Relaxed structures: amorphous In49Sn40Ga11 oxide

A learned potential made each cell by melting and quenching, and DFT then relaxed it at 0 K.

A cell of the glass, with its volume free (Ga4In18O63Sn15), relaxed in r2SCAN+rVV10:
100
Lattice="10.8118 0 0 0 10.8118 0 0 0 10.8118" pbc="T T T"
O 0.656 3.316 0.084
In 9.89 7.998 0.292
O 8.102 4.257 0.731
Sn 8.095 0.169 0.801
O 2.967 2.163 0.924
O 7.165 9.183 0.935
O 4.576 10.591 0.852
O 9.353 1.8 0.962
O 3.408 5.483 0.997
Ga 7.435 6.007 1.121
O 9.733 9.909 1.149
In 2.581 10.148 1.071
In 5.192 8.469 1.19
Sn 4.929 1.709 1.263
Sn 2.161 6.992 1.379
O 1.022 8.65 1.362
O 5.109 3.783 1.614
In 0.567 2.111 1.743
O 6.915 1.502 1.858
O 8.877 7.093 1.906
Sn 8.458 3.023 2.359
O 3.393 8.302 2.438
O 6.299 6.752 2.492
O 10.397 4.165 2.583
O 1.531 0.401 2.688
Sn 3.611 4.441 2.841
In 7.593 8.44 3.041
In 10.754 9.578 3.003
O 4.484 1.29 3.231
O 2.217 5.869 3.217
O 5.647 9.268 3.308
O 2.146 3.059 3.354
O 7.89 4.638 3.362
O 9.846 1.903 3.548
In 9.576 5.964 3.502
O 8.236 10.356 3.486
O 0.122 7.567 3.774
In 6.161 0.253 4.083
Sn 2.752 1.288 4.229
O 4.952 4.272 4.335
In 4.092 8.517 4.436
In 0.234 3.364 4.516
In 6.533 5.767 4.477
O 7.142 1.93 4.701
O 8.184 7.276 4.732
O 10.727 10.28 4.917
In 8.995 0.744 5.11
In 1.242 6.429 5.124
O 2.956 10.352 5.206
O 5.175 7.005 5.34
O 10.299 5.116 5.398
O 1.468 2.069 5.703
O 2.639 7.803 5.739
O 4.039 1.986 5.8
Sn 5.859 3.004 5.852
O 7.305 4.365 6.043
O 5.681 10.276 6.073
O 2.311 4.926 6.154
In 1.254 9.406 6.212
O 9.686 2.593 6.266
In 8.81 8.15 6.595
O 8.408 10.245 6.608
In 3.99 6.175 6.804
O 0.101 7.666 6.798
Sn 9.076 4.512 7.029
In 3.995 0.142 7.136
O 4.737 4.177 7.103
Ga 0.26 1.797 7.181
Sn 2.928 3.295 7.173
O 8.214 6.298 7.418
O 6.438 1.737 7.494
O 0.226 0.057 7.592
Sn 6.848 10.373 7.904
O 2.499 9.558 8.054
O 1.109 3.01 8.214
O 5.161 7.182 8.245
O 3.217 1.624 8.332
O 10.532 5.243 8.373
O 2.689 6.866 8.42
O 7.661 8.595 8.463
Sn 0.771 6.865 8.653
O 5.033 9.955 8.714
O 8.824 3.394 8.765
Ga 3.858 8.391 8.917
Sn 6.977 6.71 8.96
Ga 1.02 10.168 9.08
Sn 7.033 2.652 9.177
O 6.391 4.65 9.194
O 3.212 4.131 9.342
O 0.05 8.629 9.352
O 7.599 0.667 9.658
Sn 2.187 2.45 9.919
O 5.388 2.512 10.262
In 9.898 4.565 10.326
O 8.564 6.491 10.261
O 1.436 0.477 10.434
Sn 4.789 4.641 10.487
O 3.373 8.309 10.723
O 0.611 6.364 10.781
O 5.892 6.534 10.803

A cell of the glass, with its volume free (Ga4In18O63Sn15), relaxed in r2SCAN+rVV10:
100
Lattice="10.891 0 0 0 10.891 0 0 0 10.891" pbc="T T T"
O 0.553 6.877 0.049
O 9.975 3.236 0.092
O 10.285 9.666 0.335
O 7.248 1.559 0.535
Sn 1.951 5.638 0.575
Sn 3.908 8.181 0.584
Sn 8.985 0.39 0.773
O 4.269 0.991 0.844
O 3.738 4.663 0.775
O 2.506 9.724 0.818
O 8.395 7.161 1.03
O 5.435 6.798 1.094
In 3.06 2.747 1.277
O 7.782 9.845 1.425
In 10.303 7.805 1.513
Ga 6.858 3.042 1.608
O 1.313 4.079 1.725
O 2.785 6.975 1.946
O 4.91 9.359 1.869
Sn 10.177 3.896 2.041
O 8.189 4.192 2.076
O 9.648 1.572 2.191
O 5.146 3.271 2.273
Sn 3.472 10.791 2.354
O 10.113 5.847 2.698
O 2.395 1.538 2.838
In 4.52 5.458 2.798
In 7.875 6.163 2.752
In 6.511 9.976 3.056
O 0.344 8.402 3.248
O 7.093 2.3 3.599
O 4.9 0.489 3.778
Sn 2.148 7.75 3.767
O 2.822 9.604 3.766
O 6.233 5.791 3.942
O 10.236 3.264 4.022
Sn 8.97 1.56 4.139
O 3.549 3.846 4.098
O 8.478 7.617 4.101
O 8.123 10.661 4.146
Sn 5.144 2.472 4.171
O 3.857 6.844 4.393
In 1.409 2.252 4.497
O 1.302 6.212 4.677
O 5.946 8.784 4.711
O 10.791 0.732 4.78
In 10.304 6.997 4.79
In 4.118 9.667 5.405
Ga 5.589 6.934 5.471
In 8.174 9.122 5.546
In 2.841 5.185 5.635
O 2.361 0.736 5.77
O 1.254 3.722 5.929
O 8.671 2.294 6.026
O 10.219 8.801 5.96
Sn 0.728 10.247 5.991
O 2.146 8.808 6.054
O 4.836 2.446 6.192
In 10.095 3.907 6.289
O 4.89 5.35 6.314
O 7.154 7.577 6.69
O 9.897 5.971 6.752
O 4.611 8.081 6.945
O 4.88 10.766 6.927
O 7.742 10.432 7.144
In 5.875 3.812 7.331
Sn 3.5 1.244 7.381
O 10.586 0.057 7.613
O 2.207 6.004 7.612
Sn 8.756 1.163 7.716
O 7.64 4.65 7.748
In 6.024 9.311 7.948
O 2.367 2.735 8.131
Sn 8.162 6.568 8.064
In 2.867 8.169 8.083
O 9.95 2.881 8.214
O 2.324 10.723 8.395
Ga 2.826 4.477 8.512
O 7.198 2.149 8.644
O 0.832 8.317 8.626
In 0.305 6.293 8.784
O 4.598 4.371 8.927
O 8.805 8.367 9.001
O 4.544 1.334 9.213
Sn 10.342 9.636 9.182
O 9.341 5.696 9.437
O 6.491 6.961 9.383
In 0.59 2.569 9.569
O 9.376 0.582 9.689
In 8.407 3.806 9.679
O 1.417 4.594 9.747
O 4.128 9.169 9.67
O 6.637 10.151 9.752
Ga 6.244 1.078 9.903
O 3.368 6.694 10.127
Sn 3.158 0.112 10.186
Sn 5.295 5.57 10.368
In 7.39 8.436 10.735
O 1.85 1.578 10.793
O 6.636 4.147 10.814

A cell of the glass, with its volume free (Ga4In18O63Sn15), relaxed in r2SCAN+rVV10:
100
Lattice="10.9182 0 0 0 10.9182 0 0 0 10.9182" pbc="T T T"
O 9.086 4.406 0.044
O 9.053 0.326 0.078
Sn 2.222 1.258 0.126
O 5.623 9.947 0.298
O 2.633 10.185 0.308
O 4.248 1.739 0.616
In 0.117 3.784 0.642
O 3.708 5.228 0.618
Sn 6.576 8.232 0.552
O 6.963 1.701 0.774
Sn 10.032 9.789 1.161
O 0.992 5.633 1.419
O 4.74 7.724 1.371
Ga 8.645 1.482 1.494
O 1.858 2.836 1.464
O 5.91 4.021 1.506
O 7.276 6.533 1.633
In 4.022 9.61 1.814
O 0.613 0.058 1.927
In 8.064 4.587 1.955
O 9.543 2.974 2.121
Sn 5.571 2.073 2.194
In 5.022 5.883 2.305
O 10.174 8.222 2.385
O 7.317 9.015 2.419
O 5.264 0.148 2.792
O 9.076 0.103 2.806
Ga 8.431 7.559 2.827
Sn 2.417 3.459 3.227
O 9.433 5.851 3.25
In 0.5 6.555 3.232
O 7.172 1.99 3.529
O 3.469 5.081 3.493
O 4.1 2.427 3.587
O 2.943 9.829 3.7
Sn 0.003 0.406 3.777
In 7.098 10.579 3.832
O 6.951 4.871 3.942
O 5.028 7.096 4.088
O 1.385 1.892 4.214
O 0.993 4.498 4.267
O 1.898 7.411 4.418
In 3.881 0.571 4.512
O 8.128 7.608 4.698
Ga 7.536 3.331 4.774
O 0.28 9.739 4.94
Ga 9.166 5.847 5.188
O 9.913 1.42 5.266
O 9.287 3.955 5.278
In 3.311 6.159 5.303
Sn 6.422 6.568 5.311
O 5.648 0.081 5.446
Sn 0.135 3.076 5.399
Sn 2.17 9.074 5.591
O 8.042 10.215 5.732
O 10.49 6.927 5.854
In 9.647 8.903 6.068
O 2.694 0.054 6.154
O 6.948 2.678 6.409
O 5.076 5.376 6.351
O 7.786 5.673 6.446
O 3.666 7.966 6.498
In 8.372 1.083 6.836
O 3.819 2.914 6.898
O 1.993 5.543 6.972
O 6.281 7.8 7.015
In 6.077 9.838 7.048
O 0.953 2.833 7.213
Sn 5.609 3.777 7.511
O 1.184 8.678 7.473
O 9.98 10.801 7.699
In 3.506 1.03 7.814
In 0.386 6.694 7.839
O 9.14 8.309 8.019
Sn 2.438 3.988 8.126
O 9.22 2.371 8.295
In 7.777 6.78 8.309
In 4.586 7.086 8.272
O 9.62 5.61 8.4
O 4.768 10.532 8.509
O 7.417 10.807 8.518
In 0.184 1.366 8.556
O 6.915 4.77 8.795
O 4.208 4.935 8.777
O 1.916 0.212 8.952
O 5.718 2.479 9.104
Sn 8.71 4.038 9.091
Sn 9.071 9.875 9.298
O 2.956 2.493 9.447
Sn 1.772 9.15 9.45
O 6.271 7.379 9.638
O 1.308 4.693 9.68
O 3.247 7.722 9.731
O 0.759 7.358 9.886
In 6.014 0.612 10.034
O 10.915 9.788 10.222
O 0.388 1.967 10.498
In 4.669 3.673 10.541
Sn 2.161 6.187 10.745
O 8.526 8.673 10.857
